Relaxed structures: Ba4YSbO8

In Ba4YSbO8, every Sb atom was replaced by As or Bi. Each began in the structure of Ba4YSbO8, and the atoms and the lattice relaxed within its symmetry.

Ba4YSbO8 (Cmmm), relaxed in HSE06 (VASP):
{"group": "Cmmm", "cell": {"a": 5.923, "b": 13.461, "c": 5.954}, "sites": [["Ba", "4i", 0, 0.3526, 0], ["Ba", "4j", 0, 0.1478, 0.5], ["O", "4i", 0, 0.1661, 0], ["O", "4j", 0, 0.3495, 0.5], ["O", "8o", 0.2386, 0.5, 0.267], ["Sb", "2c", 0, 0.5, 0.5], ["Y", "2a", 0, 0, 0]]}

Ba4YSbO8 (Cmmm), relaxed in PBEsol (VASP):
{"group": "Cmmm", "cell": {"a": 5.907, "b": 13.367, "c": 5.937}, "sites": [["Ba", "4i", 0, 0.3529, 0], ["Ba", "4j", 0, 0.1482, 0.5], ["O", "4i", 0, 0.167, 0], ["O", "4j", 0, 0.3474, 0.5], ["O", "8o", 0.2403, 0.5, 0.2658], ["Sb", "2c", 0, 0.5, 0.5], ["Y", "2a", 0, 0, 0]]}

Ba4YSbO8 (Cmmm), relaxed in LDA (SIESTA):
{"group": "Cmmm", "cell": {"a": 5.868, "b": 13.312, "c": 5.891}, "sites": [["Ba", "4i", 0, 0.3536, 0], ["Ba", "4j", 0, 0.1478, 0.5], ["O", "4i", 0, 0.1664, 0], ["O", "4j", 0, 0.3455, 0.5], ["O", "8o", 0.2421, 0.5, 0.2638], ["Sb", "2c", 0, 0.5, 0.5], ["Y", "2a", 0, 0, 0]]}

Ba4YAsO8 (Cmmm), relaxed in PBEsol (VASP):
{"group": "Cmmm", "cell": {"a": 5.737, "b": 13.377, "c": 5.779}, "sites": [["As", "2c", 0, 0.5, 0.5], ["Ba", "4i", 0, 0.3546, 0], ["Ba", "4j", 0, 0.1479, 0.5], ["O", "4i", 0, 0.1661, 0], ["O", "4j", 0, 0.3574, 0.5], ["O", "8o", 0.2316, 0.5, 0.2745], ["Y", "2a", 0, 0, 0]]}

Ba4YAsO8 (Cmmm), relaxed in r2SCAN (VASP):
{"group": "Cmmm", "cell": {"a": 5.762, "b": 13.521, "c": 5.803}, "sites": [["As", "2c", 0, 0.5, 0.5], ["Ba", "4i", 0, 0.3545, 0], ["Ba", "4j", 0, 0.1476, 0.5], ["O", "4i", 0, 0.1651, 0], ["O", "4j", 0, 0.3596, 0.5], ["O", "8o", 0.2297, 0.5, 0.2759], ["Y", "2a", 0, 0, 0]]}

Ba4YAsO8 (Cmmm), relaxed in LDA (SIESTA):
{"group": "Cmmm", "cell": {"a": 5.699, "b": 13.295, "c": 5.732}, "sites": [["As", "2c", 0, 0.5, 0.5], ["Ba", "4i", 0, 0.3552, 0], ["Ba", "4j", 0, 0.1481, 0.5], ["O", "4i", 0, 0.1657, 0], ["O", "4j", 0, 0.3553, 0.5], ["O", "8o", 0.233, 0.5, 0.2731], ["Y", "2a", 0, 0, 0]]}

Ba4YBiO8 (Cmmm), relaxed in PBEsol (VASP):
{"group": "Cmmm", "cell": {"a": 6.032, "b": 13.373, "c": 6.051}, "sites": [["Ba", "4i", 0, 0.3518, 0], ["Ba", "4j", 0, 0.1471, 0.5], ["Bi", "2c", 0, 0.5, 0.5], ["O", "4i", 0, 0.1677, 0], ["O", "4j", 0, 0.3399, 0.5], ["O", "8o", 0.2473, 0.5, 0.2596], ["Y", "2a", 0, 0, 0]]}

Ba4YBiO8 (Cmmm), relaxed in r2SCAN (VASP):
{"group": "Cmmm", "cell": {"a": 6.063, "b": 13.518, "c": 6.081}, "sites": [["Ba", "4i", 0, 0.3515, 0], ["Ba", "4j", 0, 0.1473, 0.5], ["Bi", "2c", 0, 0.5, 0.5], ["O", "4i", 0, 0.1668, 0], ["O", "4j", 0, 0.3416, 0.5], ["O", "8o", 0.2458, 0.5, 0.2604], ["Y", "2a", 0, 0, 0]]}

Ba4YBiO8 (Cmmm), relaxed in LDA (SIESTA):
{"group": "Cmmm", "cell": {"a": 5.991, "b": 13.327, "c": 6.003}, "sites": [["Ba", "4i", 0, 0.3526, 0], ["Ba", "4j", 0, 0.1463, 0.5], ["Bi", "2c", 0, 0.5, 0.5], ["O", "4i", 0, 0.1669, 0], ["O", "4j", 0, 0.3384, 0.5], ["O", "8o", 0.2491, 0.5, 0.2574], ["Y", "2a", 0, 0, 0]]}

Ba4YBiO8 (Cmmm), held on the lattice of Ba4YSbO8, relaxed in HSE06 (VASP):
{"group": "Cmmm", "cell": {"a": 5.924, "b": 13.461, "c": 5.954}, "sites": [["Ba", "4i", 0, 0.3509, 0], ["Ba", "4j", 0, 0.1484, 0.5], ["Bi", "2c", 0, 0.5, 0.5], ["O", "4i", 0, 0.167, 0], ["O", "4j", 0, 0.3421, 0.5], ["O", "8o", 0.2455, 0.5, 0.2603], ["Y", "2a", 0, 0, 0]]}

Ba4YBiO8 (Cmmm), held on the lattice of Ba4YSbO8, relaxed in PBEsol (VASP):
{"group": "Cmmm", "cell": {"a": 5.907, "b": 13.367, "c": 5.937}, "sites": [["Ba", "4i", 0, 0.3513, 0], ["Ba", "4j", 0, 0.1483, 0.5], ["Bi", "2c", 0, 0.5, 0.5], ["O", "4i", 0, 0.1678, 0], ["O", "4j", 0, 0.3396, 0.5], ["O", "8o", 0.2475, 0.5, 0.2588], ["Y", "2a", 0, 0, 0]]}

Ba4YBiO8 (Cmmm), held on the lattice of Ba4YSbO8, relaxed in r2SCAN (VASP):
{"group": "Cmmm", "cell": {"a": 5.933, "b": 13.509, "c": 5.961}, "sites": [["Ba", "4i", 0, 0.3509, 0], ["Ba", "4j", 0, 0.1486, 0.5], ["Bi", "2c", 0, 0.5, 0.5], ["O", "4i", 0, 0.1671, 0], ["O", "4j", 0, 0.3412, 0.5], ["O", "8o", 0.2462, 0.5, 0.2596], ["Y", "2a", 0, 0, 0]]}

Ba4YBiO8 (Cmmm), held on the lattice of Ba4YSbO8, relaxed in LDA (SIESTA):
{"group": "Cmmm", "cell": {"a": 5.868, "b": 13.312, "c": 5.891}, "sites": [["Ba", "4i", 0, 0.3521, 0], ["Ba", "4j", 0, 0.1475, 0.5], ["Bi", "2c", 0, 0.5, 0.5], ["O", "4i", 0, 0.1671, 0], ["O", "4j", 0, 0.3381, 0.5], ["O", "8o", 0.2494, 0.5, 0.2568], ["Y", "2a", 0, 0, 0]]}
